Relaxed point defects in SmNdAl2O6 (R32)

Each is one defect in a periodic cell, named by the atoms that it adds and removes. Nearby atoms may have rearranged, and its site needn't be the most stable one. Unless it was free, the lattice is the bulk crystal's, which may come from another functional.

One interstitial H atom (Al4HNd2O12Sm2), relaxed in r2SCAN with the lattice free:
21
Lattice="5.1917 0.0429 -0.0582 2.5589 -4.7329 -0.208 -10.2395 5.9202 -8.3649" pbc="T T T"
O -6.558 3.364 -8.364
Al -4.993 2.834 -7.534
O -3.444 2.185 -6.749
Nd -7.64 4.274 -6.44
O -5.054 4.411 -6.304
O -6.044 1.897 -6.138
H -5.349 1.496 -5.525
Al -2.599 1.338 -5.383
O -4.237 0.84 -4.614
O 0.004 -1.695 -4.494
Sm 2.648 -1.547 -4.282
O -1.598 0.527 -4.106
Al -0.012 -0.047 -3.33
O 2.559 -3.17 -2.377
O 1.511 -0.635 -2.445
Nd -0.01 -3.191 -2.305
O -1.083 -0.988 -2.072
Al 2.603 -1.568 -1.209
O 1.084 -2.163 -0.309
Sm 0.025 0.003 -0.13
O 2.65 0.017 -0.057
